Relaxed structures from a DFT study of interstitial H near the interface of nitrided SiO2 on the polar faces of 4H-SiC

They can include metastable forms and reference structures, such as a clean host or a free molecule. Learned potentials proposed many of the starting structures, and made any amorphous part.

A periodic cell (C83H4N13O62Si122, charge +1), relaxed in r2SCAN:
284
Lattice="11.0972 0 0 -0.4268 11.089 0 -0.4669 -0.38 26.8402" pbc="T T T"
C 7.985 0.699 0.546
C 2.026 2.056 0.714
C 3.286 7.285 0.694
C 0.208 7.945 0.686
C 10.129 2.937 0.797
C 6.341 6.512 0.755
N 5.004 1.375 0.925
C 1.215 5.055 0.865
N 8.374 8.783 0.888
N 5.405 9.563 0.867
N 2.449 10.247 0.943
N 10.543 10.968 0.899
N 7.094 3.605 0.973
N 4.193 4.281 0.974
N 9.25 5.821 1.008
Si 9.728 1.133 1.306
Si 6.68 1.899 1.349
Si 5.027 7.849 1.277
Si 1.993 8.548 1.329
Si 10.046 9.286 1.292
Si 7.103 10.005 1.251
Si 1.576 0.322 1.357
Si 3.756 2.586 1.359
Si 0.763 3.329 1.423
Si 8.776 4.133 1.429
Si 5.841 4.774 1.434
Si 2.944 5.512 1.424
Si 8.049 7.073 1.402
Si 4.138 10.755 1.358
Si -0.158 6.247 1.464
C 9.683 1.131 3.214
C 6.709 1.853 3.244
C 4.993 7.769 3.198
C 1.992 8.493 3.23
C 10.125 9.236 3.211
C 7.128 10.025 3.186
C 4.142 10.73 3.249
C 1.577 0.375 3.251
C 3.712 2.588 3.26
C 0.745 3.331 3.294
C 8.83 4.085 3.3
C 5.855 4.825 3.304
C 2.881 5.56 3.296
C -0.12 6.284 3.318
C 7.98 7.054 3.28
Si 8.837 10.484 3.841
Si 6.276 0.137 3.873
Si 3.287 0.866 3.887
Si 0.299 1.602 3.881
Si 8.406 2.35 3.885
Si 5.425 3.086 3.895
Si 2.453 3.825 3.91
Si 10.546 4.558 3.919
Si 7.556 5.325 3.918
Si 4.582 6.059 3.902
Si 1.59 6.783 3.904
Si 9.69 7.535 3.901
Si 6.699 8.294 3.855
Si 3.71 9.002 3.858
Si 0.721 9.735 3.869
C 6.276 0.135 5.78
C 3.29 0.87 5.786
C 0.299 1.604 5.779
C 8.411 2.348 5.784
C 5.431 3.09 5.79
C 2.446 3.83 5.799
C 10.548 4.566 5.804
C 7.556 5.321 5.804
C 4.578 6.059 5.796
C 1.586 6.786 5.8
C 9.688 7.533 5.794
C 6.694 8.279 5.77
C 3.711 9 5.772
C 0.727 9.733 5.772
C 8.836 10.477 5.754
Si 1.582 0.368 6.389
Si 9.689 1.107 6.386
Si 6.706 1.856 6.409
Si 3.727 2.597 6.404
Si 0.735 3.332 6.403
Si 8.832 4.08 6.4
Si 5.851 4.82 6.415
Si 2.874 5.559 6.411
Si -0.128 6.3 6.406
Si 7.978 7.047 6.411
Si 4.993 7.78 6.41
Si 2.008 8.509 6.412
Si 10.117 9.255 6.402
Si 7.128 9.995 6.397
Si 4.142 10.726 6.402
C 1.586 0.364 8.277
C 9.688 1.104 8.274
C 6.706 1.86 8.307
C 3.732 2.601 8.291
C 0.735 3.334 8.295
C 8.827 4.086 8.283
C 5.847 4.819 8.313
C 2.874 5.558 8.3
C -0.134 6.306 8.294
C 7.98 7.043 8.313
C 4.991 7.774 8.31
C 2.006 8.508 8.319
C 10.118 9.259 8.304
C 7.126 9.992 8.299
C 4.141 10.724 8.307
Si -0.116 -0.106 8.92
Si 7.984 0.626 8.925
Si 4.996 1.363 8.931
Si 2.035 2.078 8.882
Si 10.093 2.836 8.862
Si 7.13 3.59 8.931
Si 4.144 4.324 8.944
Si 1.161 5.09 8.891
Si 9.263 5.803 8.924
Si 6.27 6.545 8.94
Si 0.292 8.023 8.941
Si 8.411 8.772 8.932
Si 5.42 9.492 8.939
Si 2.433 10.232 8.94
Si 3.287 7.275 8.951
C 10.086 2.834 10.723
C -0.106 -0.093 10.831
C 7.985 0.631 10.831
C 4.991 1.364 10.833
C 2.044 2.07 10.753
C 7.138 3.596 10.839
C 1.156 5.1 10.772
C 9.262 5.799 10.842
C 6.274 6.544 10.844
C 8.414 8.781 10.834
C 5.413 9.48 10.847
C 4.146 4.327 10.864
C 3.277 7.264 10.868
C 0.279 8.021 10.864
C 2.429 10.224 10.857
Si 0.727 3.326 11.157
Si 9.704 1.138 11.425
Si 6.696 1.868 11.437
Si 8.865 4.06 11.43
Si 7.983 7.054 11.436
Si 1.599 0.385 11.477
Si 3.707 2.598 11.46
Si 5.865 4.823 11.481
Si 2.843 5.537 11.495
Si -0.136 6.282 11.459
Si 4.984 7.75 11.493
Si 1.99 8.495 11.482
Si 10.115 9.293 11.463
Si 7.116 9.997 11.454
Si 4.144 10.724 11.457
C 0.746 3.281 12.895
C 9.721 1.171 13.333
C 6.673 1.877 13.311
C 7.998 7.069 13.308
C 7.106 10.008 13.347
C 3.691 2.607 13.379
C 8.89 4.034 13.38
C 5.91 4.833 13.403
C -0.107 6.449 13.419
C 4.962 7.719 13.421
C 1.982 8.495 13.371
C 10.11 9.374 13.378
C 4.144 10.712 13.351
C 1.624 0.384 13.474
C 2.812 5.491 13.451
Si 0.388 1.727 13.888
Si 8.374 2.33 13.934
Si 2.223 3.712 13.908
Si 7.657 5.345 13.945
Si 3.693 8.992 13.936
Si 6.253 0.155 13.958
Si 3.354 0.88 14.012
Si 5.424 3.129 14.005
Si 10.667 4.021 14.013
Si 9.627 7.71 13.963
Si 6.684 8.267 13.982
Si 8.788 10.571 13.951
H 10.497 5.747 14.148
Si 4.554 5.96 14.072
Si 1.614 6.773 14.109
Si 0.728 9.738 14.074
C 0.742 3.14 15.251
H 6.7 8.256 15.463
O 3.64 0.968 15.637
O 8.384 2.187 15.572
O 7.965 5.471 15.55
O 3.492 8.964 15.56
O 8.554 10.746 15.588
N 6.299 0.409 15.701
O 4.554 5.679 15.709
N 9.491 7.819 15.674
N 5.379 3.104 15.762
N 0.739 9.444 15.819
N 1.652 6.82 15.875
Si 7.917 0.749 16.218
Si 5.056 1.465 16.312
H 0.697 3.085 16.337
Si 2.144 8.469 16.314
Si 8.993 6.353 16.441
O 10.383 5.473 16.639
Si -0.622 8.809 16.713
Si 5.023 4.499 16.752
Si 0.623 6.278 17.187
O 6.146 5.181 17.71
O 0.018 7.697 17.719
O 7.914 0.872 17.791
O 3.927 3.937 17.845
O 8.247 6.778 17.773
O 2.586 8.453 17.838
O 9.767 9.722 17.836
O 4.905 1.52 17.924
Si 6.888 6.354 18.541
O 1.155 5.667 18.606
O 5.971 7.681 18.694
O 0.295 0.666 18.838
Si 4.005 2.598 18.777
O 2.521 2.003 18.985
Si 10.02 10.491 19.237
Si 7.622 0.391 19.303
O 6.033 10.342 19.337
Si 2.474 8.868 19.386
O 2.09 10.437 19.402
Si 1.73 0.754 19.597
O 9.01 -0.23 19.804
Si 5.546 8.836 19.756
O 7.443 5.804 19.943
Si 0.684 6.378 20.04
O 3.956 8.768 20.003
O 10.145 6.215 20.117
O 1.429 7.841 20.093
O 7.413 1.744 20.151
O 4.644 2.819 20.23
O -0.367 9.816 20.564
Si 8.811 5.52 20.767
O 8.936 3.894 20.88
O 1.414 0.875 21.193
O 6.24 8.44 21.151
Si 7.926 2.712 21.362
O 1.2 5.651 21.393
Si 5.137 2.62 21.758
Si 0.213 10.674 21.844
O 6.556 3.388 21.925
O 5.442 1.073 22.155
O 8.576 6.15 22.224
O 7.591 10.426 22.162
O 8.66 1.832 22.508
Si 6.606 9.204 22.514
O 10.524 0.03 22.786
O 3.985 3.119 22.757
O 1.27 9.899 22.797
Si 8.97 0.321 23.011
Si 1.298 5.779 23.001
O 5.303 9.805 23.247
O 2.351 6.921 23.443
Si 5.278 0.235 23.533
Si 7.73 6.613 23.501
O 7.338 8.166 23.467
O 1.833 4.37 23.551
O 6.398 5.705 23.665
O -0.098 6.125 23.729
O 3.716 0.228 23.866
Si 3.186 3.66 24.044
Si 2.039 10.354 24.159
O 8.618 0.002 24.576
O 4.593 7.316 24.7
O 6.137 0.864 24.777
O 4.201 4.678 24.785
Si 5.299 5.859 24.83
O 8.637 6.53 24.815
Si 2.995 7.522 24.79
O 2.578 9.057 24.934
O 1.505 0.126 25.124
O 2.649 2.531 25.072
Si 10.128 6.047 25.093
O -0.056 2.152 25.206
O 8.267 2.363 25.348
Si 7.597 0.862 25.512
O 9.984 4.464 25.46
Si 1.422 1.648 25.677
Si 9.733 2.907 25.816
O 2.525 6.698 26.118
O -0.284 7.14 26.118
O 6.136 5.857 26.207
H 0.792 4.681 26.615

A periodic cell (C83H4N13O62Si122, charge +1), relaxed in r2SCAN:
284
Lattice="11.0972 0 0 -0.4268 11.089 0 -0.4669 -0.38 26.8402" pbc="T T T"
C 7.988 0.701 0.544
C 2.028 2.058 0.713
C 3.289 7.288 0.694
C 0.211 7.948 0.687
C 10.131 2.939 0.795
C 6.344 6.514 0.754
N 5.008 1.377 0.923
C 1.218 5.057 0.862
N 8.378 8.786 0.886
N 5.409 9.566 0.865
N 2.453 10.249 0.941
N 10.546 10.97 0.897
N 7.098 3.607 0.971
N 4.196 4.284 0.972
N 9.254 5.823 1.007
Si 7.107 10.008 1.247
Si 9.731 1.135 1.302
Si 6.684 1.902 1.347
Si 5.031 7.852 1.274
Si 1.997 8.551 1.328
Si 10.049 9.288 1.291
Si 1.579 0.324 1.355
Si 3.76 2.587 1.356
Si 0.766 3.331 1.42
Si 8.78 4.135 1.426
Si 5.845 4.776 1.431
Si 2.948 5.514 1.421
Si 8.053 7.076 1.399
Si 4.142 10.757 1.355
Si -0.154 6.249 1.462
C 1.581 0.377 3.249
C 9.687 1.133 3.211
C 6.714 1.856 3.241
C 4.998 7.772 3.195
C 1.997 8.496 3.229
C 10.129 9.238 3.209
C 7.133 10.028 3.183
C 4.146 10.732 3.247
C 3.717 2.59 3.257
C 0.749 3.333 3.291
C 8.835 4.087 3.297
C 5.86 4.827 3.301
C 2.886 5.562 3.293
C -0.115 6.286 3.317
C 7.984 7.056 3.277
Si 8.841 10.486 3.838
Si 6.281 0.139 3.87
Si 3.291 0.869 3.883
Si 0.303 1.604 3.877
Si 8.411 2.352 3.883
Si 5.43 3.088 3.893
Si 2.457 3.827 3.905
Si 10.551 4.559 3.916
Si 7.561 5.327 3.915
Si 4.588 6.061 3.897
Si 1.595 6.785 3.9
Si 9.694 7.537 3.898
Si 6.704 8.297 3.851
Si 3.715 9.005 3.854
Si 0.726 9.738 3.866
C 6.283 0.137 5.777
C 3.295 0.872 5.784
C 0.304 1.607 5.775
C 8.417 2.35 5.782
C 5.437 3.092 5.787
C 2.452 3.832 5.794
C 10.553 4.567 5.8
C 7.562 5.323 5.801
C 4.585 6.061 5.79
C 1.593 6.789 5.796
C 9.694 7.536 5.79
C 6.702 8.281 5.766
C 3.717 9.003 5.769
C 0.732 9.735 5.771
C 8.841 10.479 5.751
Si 1.585 0.372 6.384
Si 9.694 1.109 6.385
Si 6.712 1.859 6.407
Si 3.732 2.599 6.402
Si 0.74 3.333 6.4
Si 8.838 4.083 6.399
Si 5.857 4.822 6.412
Si 2.881 5.559 6.402
Si -0.123 6.301 6.399
Si 7.984 7.048 6.408
Si 5.003 7.782 6.402
Si 2.014 8.512 6.404
Si 10.121 9.258 6.398
Si 7.135 9.997 6.395
Si 4.149 10.729 6.396
C 1.587 0.369 8.273
C 9.695 1.104 8.272
C 6.713 1.862 8.304
C 3.737 2.603 8.29
C 0.741 3.336 8.29
C 8.833 4.088 8.279
C 5.853 4.82 8.309
C 2.883 5.558 8.289
C -0.127 6.306 8.285
C 7.989 7.044 8.31
C 5.004 7.776 8.303
C 2.014 8.512 8.319
C 10.123 9.261 8.302
C 7.134 9.994 8.298
C 4.15 10.729 8.302
Si -0.113 -0.104 8.926
Si 7.992 0.629 8.928
Si 5.005 1.369 8.93
Si 2.039 2.081 8.883
Si 10.098 2.837 8.863
Si 7.137 3.592 8.931
Si 4.151 4.325 8.942
Si 1.169 5.092 8.884
Si 9.272 5.803 8.927
Si 6.282 6.543 8.936
Si 3.305 7.27 8.922
Si 0.29 8.019 8.924
Si 8.417 8.771 8.934
Si 5.429 9.495 8.933
Si 2.44 10.25 8.918
C 10.09 2.835 10.718
C -0.105 -0.095 10.841
C 7.992 0.632 10.832
C 4.999 1.37 10.832
C 2.048 2.067 10.753
C 7.143 3.598 10.832
C 1.172 5.103 10.754
C 9.28 5.802 10.839
C 6.286 6.542 10.839
C 8.424 8.777 10.837
C 5.421 9.484 10.842
C 2.439 10.256 10.85
C 4.149 4.33 10.861
C 3.303 7.259 10.851
C 0.297 8.021 10.855
Si 0.733 3.33 11.156
Si 2.045 8.521 11.298
Si 9.709 1.146 11.439
Si 6.706 1.874 11.443
Si 8.868 4.061 11.441
Si 7.998 7.046 11.442
Si 1.584 0.402 11.506
Si 3.709 2.599 11.465
Si 5.87 4.819 11.481
Si 2.844 5.531 11.496
Si -0.114 6.261 11.487
Si 5.009 7.75 11.484
Si 10.119 9.291 11.479
Si 7.127 10 11.455
Si 4.161 10.737 11.454
H 1.104 8.129 12.746
C 0.733 3.325 12.883
C 9.722 1.167 13.342
C 6.679 1.877 13.315
C 7.996 7.055 13.311
C 7.104 10.004 13.345
C 4.123 10.701 13.347
C 3.69 2.604 13.377
C 8.898 4.045 13.365
C 5.905 4.827 13.398
C 2.828 5.494 13.445
C 4.958 7.713 13.408
C 1.902 8.467 13.43
C 10.112 9.312 13.403
C 1.588 0.42 13.513
C -0.123 6.249 13.463
Si 0.347 1.842 13.912
Si 8.4 2.352 13.938
Si 2.212 3.717 13.902
Si -0.383 4.371 13.912
Si 7.66 5.325 13.936
Si 3.694 8.975 13.903
Si 6.252 0.155 13.958
Si 3.333 0.888 14.021
Si 5.424 3.123 14.002
Si 9.667 7.58 13.984
Si 6.695 8.262 13.979
Si 8.792 10.554 13.956
Si 4.558 5.95 14.069
Si 1.563 6.645 14.182
Si 0.673 9.798 14.152
C 0.731 3.297 15.209
H 6.691 8.252 15.459
O 3.412 8.926 15.503
O 3.641 0.959 15.641
O 8.385 2.183 15.576
O 7.945 5.444 15.55
O 8.55 10.731 15.592
N 6.296 0.403 15.699
O 4.553 5.68 15.707
N 9.494 7.768 15.693
N 5.374 3.102 15.761
N 1.625 6.775 15.922
N 0.708 9.433 15.87
Si 7.918 0.747 16.213
Si 5.057 1.464 16.312
H 0.715 3.269 16.298
Si 2.103 8.434 16.334
Si 8.971 6.309 16.456
O 10.344 5.437 16.729
Si 10.439 8.77 16.744
Si 5.012 4.494 16.751
Si 0.588 6.241 17.235
O 6.122 5.172 17.727
O 7.907 0.86 17.788
O 3.908 3.928 17.835
O 8.213 6.773 17.771
O 0.027 7.686 17.752
O 2.614 8.443 17.837
O 4.903 1.518 17.924
O 9.714 9.676 17.863
O 1.151 5.643 18.643
Si 6.866 6.349 18.55
O 5.949 7.676 18.704
O 0.288 0.628 18.814
Si 3.989 2.59 18.769
O 2.508 1.986 18.968
Si 10 10.472 19.243
Si 7.614 0.393 19.303
O 6.031 10.339 19.345
Si 2.476 8.857 19.388
O 2.082 10.422 19.395
Si 1.718 0.737 19.578
O 9.006 -0.209 19.82
Si 5.54 8.835 19.766
O 7.431 5.809 19.954
O 3.951 8.772 20.021
O 7.396 1.751 20.145
O 10.138 6.222 20.133
Si 0.679 6.374 20.062
O 1.434 7.832 20.101
O 4.619 2.816 20.227
O -0.382 9.802 20.57
Si 8.801 5.524 20.774
O 8.924 3.897 20.883
O 1.398 0.868 21.173
O 6.238 8.435 21.159
Si 7.91 2.716 21.357
O 1.193 5.645 21.412
Si 5.12 2.622 21.752
Si 0.203 10.672 21.839
O 6.539 3.393 21.917
O 5.432 1.078 22.155
O 8.572 6.153 22.233
O 7.586 10.425 22.165
O 8.643 1.834 22.504
Si 6.601 9.204 22.52
O 10.518 0.039 22.782
O 3.971 3.125 22.754
O 1.263 9.904 22.796
Si 8.963 0.326 23.006
Si 1.293 5.78 23.016
O 5.297 9.809 23.25
O 2.351 6.921 23.447
Si 5.272 0.24 23.533
Si 7.725 6.616 23.507
O 7.331 8.17 23.478
O 1.823 4.373 23.575
O 6.394 5.707 23.666
O -0.103 6.135 23.736
O 3.711 0.231 23.867
Si 3.182 3.661 24.048
Si 2.034 10.357 24.157
O 8.617 0.007 24.573
O 4.592 7.318 24.706
O 6.134 0.868 24.776
O 4.2 4.678 24.788
Si 5.296 5.86 24.831
O 8.63 6.532 24.824
Si 2.995 7.526 24.792
O 2.575 9.06 24.932
O 1.5 0.126 25.125
O 2.653 2.527 25.075
Si 10.122 6.051 25.098
O -0.054 2.157 25.204
O 8.267 2.367 25.347
Si 7.596 0.866 25.509
O 9.984 4.468 25.46
Si 1.422 1.649 25.676
Si 9.734 2.909 25.814
O 2.523 6.702 26.119
O -0.286 7.144 26.12
O 6.137 5.856 26.207
H 0.795 4.684 26.612

A periodic cell (C83H4N13O62Si122, net moment 1 μB), relaxed in r2SCAN:
284
Lattice="11.0972 0 0 -0.4268 11.089 0 -0.4669 -0.38 26.8402" pbc="T T T"
C 7.985 0.708 0.542
C 2.026 2.066 0.712
C 3.285 7.294 0.694
C 0.207 7.955 0.686
C 10.129 2.946 0.794
C 6.34 6.521 0.753
N 5.004 1.384 0.921
C 1.215 5.064 0.861
N 8.374 8.792 0.885
N 5.405 9.572 0.863
N 2.449 10.256 0.939
N 10.543 10.977 0.895
N 7.094 3.614 0.969
N 4.193 4.29 0.97
N 9.25 5.83 1.004
Si 9.728 1.142 1.305
Si 6.68 1.909 1.349
Si 5.027 7.858 1.277
Si 1.993 8.557 1.33
Si 10.045 9.295 1.294
Si 7.103 10.013 1.251
Si 1.576 0.331 1.358
Si 3.757 2.595 1.36
Si 0.763 3.338 1.423
Si 8.776 4.142 1.429
Si 5.841 4.782 1.434
Si 2.944 5.521 1.425
Si 8.048 7.082 1.401
Si 4.138 10.764 1.358
Si -0.159 6.256 1.464
C 1.577 0.385 3.247
C 9.683 1.14 3.209
C 6.709 1.863 3.24
C 4.994 7.778 3.194
C 1.992 8.503 3.227
C 10.125 9.245 3.207
C 7.128 10.035 3.181
C 4.142 10.739 3.246
C 3.712 2.597 3.257
C 0.745 3.34 3.29
C 8.831 4.094 3.296
C 5.855 4.833 3.301
C 2.882 5.569 3.292
C -0.12 6.293 3.314
C 7.98 7.062 3.276
Si 8.836 10.494 3.841
Si 6.276 0.146 3.874
Si 3.287 0.875 3.889
Si 0.299 1.61 3.882
Si 8.406 2.359 3.886
Si 5.425 3.095 3.898
Si 2.453 3.834 3.911
Si 10.547 4.566 3.92
Si 7.556 5.333 3.919
Si 4.583 6.068 3.903
Si 1.591 6.791 3.904
Si 9.69 7.544 3.901
Si 6.699 8.303 3.856
Si 3.711 9.012 3.858
Si 0.722 9.745 3.87
C 8.834 10.488 5.747
C 6.276 0.144 5.776
C 3.29 0.879 5.784
C 0.299 1.612 5.774
C 8.411 2.357 5.779
C 5.43 3.098 5.788
C 2.447 3.838 5.795
C 10.548 4.573 5.799
C 7.557 5.329 5.801
C 4.58 6.067 5.791
C 1.588 6.795 5.794
C 9.688 7.542 5.788
C 6.695 8.288 5.765
C 3.714 9.01 5.764
C 0.728 9.743 5.768
Si 1.582 0.378 6.395
Si 9.689 1.117 6.39
Si 6.707 1.866 6.413
Si 3.725 2.605 6.412
Si 0.735 3.339 6.406
Si 8.833 4.087 6.404
Si 5.851 4.828 6.42
Si 2.875 5.567 6.412
Si -0.128 6.308 6.406
Si 7.978 7.056 6.411
Si 4.995 7.789 6.412
Si 2.012 8.519 6.409
Si 10.115 9.267 6.399
Si 7.128 10.005 6.399
Si 4.143 10.735 6.405
C 1.586 0.375 8.278
C 9.689 1.115 8.273
C 6.707 1.869 8.305
C 3.73 2.608 8.294
C 0.735 3.341 8.287
C 8.828 4.092 8.277
C 5.848 4.825 8.311
C 2.877 5.565 8.293
C -0.132 6.315 8.285
C 7.978 7.052 8.304
C 4.992 7.782 8.306
C 2.014 8.519 8.302
C 10.115 9.273 8.288
C 7.127 10.001 8.295
C 4.143 10.733 8.302
Si -0.117 -0.096 8.925
Si 7.987 0.635 8.931
Si 4.998 1.372 8.937
Si 2.029 2.09 8.899
Si 10.097 2.847 8.875
Si 7.133 3.599 8.94
Si 1.164 5.093 8.889
Si 9.261 5.809 8.921
Si 6.271 6.551 8.942
Si 0.297 8.044 8.92
Si 8.412 8.778 8.931
Si 5.421 9.5 8.941
Si 2.435 10.241 8.941
Si 4.144 4.331 8.951
Si 3.287 7.281 8.951
C 10.091 2.844 10.73
C -0.11 -0.086 10.83
C 7.988 0.638 10.83
C 4.995 1.37 10.832
C 2.034 2.082 10.769
C 7.144 3.604 10.838
C 1.161 5.101 10.757
C 9.257 5.803 10.82
C 6.273 6.548 10.84
C 0.285 8.044 10.807
C 8.411 8.784 10.829
C 5.414 9.486 10.843
C 2.434 10.234 10.85
C 4.145 4.331 10.864
C 3.279 7.265 10.863
Si 0.721 3.345 11.214
Si 9.709 1.15 11.439
Si 6.702 1.879 11.444
Si -0.136 6.29 11.409
Si 7.984 7.054 11.439
Si 1.596 0.387 11.49
Si 3.706 2.6 11.468
Si 8.877 4.069 11.463
Si 5.867 4.825 11.486
Si 2.838 5.535 11.505
Si 4.984 7.753 11.494
Si 1.997 8.504 11.473
Si 10.112 9.298 11.462
Si 7.117 10.004 11.455
Si 4.146 10.73 11.46
H 0.228 7.586 12.892
C 0.723 3.327 12.951
C 9.725 1.178 13.336
C 6.688 1.886 13.314
C -0.086 6.606 13.279
C 7.976 7.066 13.31
C 7.105 10.013 13.344
C 3.701 2.596 13.373
C 8.912 4.054 13.383
C 5.906 4.833 13.402
C 4.961 7.721 13.417
C 1.999 8.493 13.376
C 10.09 9.36 13.391
C 4.149 10.713 13.353
C 1.614 0.38 13.459
C 2.817 5.472 13.46
Si 0.389 1.761 13.906
Si 8.406 2.364 13.928
Si 2.222 3.68 13.938
Si 7.669 5.332 13.944
Si 3.694 8.993 13.934
Si 8.792 10.581 13.946
Si 6.258 0.166 13.95
Si 3.343 0.875 14.004
Si 5.427 3.126 13.996
Si 9.613 7.655 13.969
Si 6.681 8.27 13.977
Si 4.552 5.96 14.068
Si 1.588 6.715 14.116
Si 0.725 9.742 14.07
Si -0.359 4.198 14.174
C 0.822 3.017 15.289
H 6.697 8.268 15.459
O 3.637 0.957 15.633
O 8.385 2.199 15.571
O 7.946 5.461 15.561
O 3.492 8.935 15.561
O 8.547 10.749 15.586
N 6.298 0.414 15.697
O 4.559 5.69 15.711
N 9.505 7.779 15.686
N 5.37 3.105 15.759
N 0.741 9.429 15.82
N 1.623 6.788 15.885
Si 7.918 0.763 16.202
Si 5.05 1.464 16.299
Si 2.137 8.438 16.303
H 0.852 2.907 16.372
Si 8.982 6.326 16.455
Si 5.014 4.499 16.743
Si -0.617 8.787 16.708
O 10.338 5.448 16.787
Si 0.604 6.261 17.21
O 6.125 5.171 17.729
O 0.035 7.702 17.739
O 7.912 0.878 17.781
O 3.913 3.937 17.837
O 8.204 6.804 17.76
O 2.596 8.424 17.832
O 9.766 9.711 17.828
O 4.896 1.518 17.916
Si 6.864 6.36 18.535
O 1.174 5.671 18.631
O 5.931 7.676 18.703
O 0.265 0.675 18.843
Si 3.991 2.595 18.758
O 2.505 2.003 18.971
Si 10.004 10.484 19.224
Si 7.613 0.39 19.283
O 6.017 10.348 19.327
Si 2.46 8.867 19.366
O 2.058 10.433 19.36
Si 1.712 0.753 19.574
O 8.991 -0.248 19.795
Si 5.523 8.846 19.75
O 7.434 5.824 19.942
Si 0.684 6.389 20.042
O 3.935 8.798 20.012
O 7.407 1.739 20.145
O 10.142 6.226 20.124
O 1.426 7.852 20.108
O 4.622 2.811 20.221
O -0.383 9.819 20.562
Si 8.804 5.529 20.755
O 8.923 3.9 20.864
O 6.221 8.455 21.148
O 1.42 0.868 21.178
Si 7.915 2.717 21.344
O 1.193 5.659 21.4
Si 5.123 2.622 21.743
Si 0.206 10.678 21.832
O 6.543 3.392 21.907
O 5.434 1.079 22.154
O 8.573 6.143 22.224
O 7.588 10.434 22.161
O 8.649 1.845 22.5
Si 6.601 9.213 22.508
O 10.521 0.05 22.775
O 3.979 3.127 22.751
O 1.257 9.906 22.797
Si 8.965 0.335 23.002
Si 1.293 5.789 23.003
O 5.305 9.815 23.256
O 2.349 6.928 23.444
Si 5.275 0.244 23.533
Si 7.727 6.616 23.493
O 7.336 8.17 23.454
O 1.827 4.38 23.557
O 6.394 5.712 23.662
O -0.101 6.138 23.733
O 3.712 0.233 23.864
Si 3.182 3.667 24.039
Si 2.032 10.362 24.154
O 8.617 0.017 24.569
O 4.59 7.324 24.697
O 6.134 0.877 24.775
O 4.199 4.685 24.78
Si 5.296 5.867 24.828
O 8.631 6.539 24.811
Si 2.993 7.531 24.789
O 2.573 9.066 24.93
O 1.501 0.135 25.122
O 2.649 2.536 25.067
Si 10.123 6.057 25.093
O -0.056 2.164 25.203
O 8.266 2.374 25.345
Si 7.596 0.873 25.51
O 9.98 4.474 25.456
Si 1.421 1.657 25.677
Si 9.732 2.916 25.816
O 2.524 6.707 26.117
O -0.29 7.152 26.116
O 6.132 5.865 26.204
H 0.793 4.689 26.611
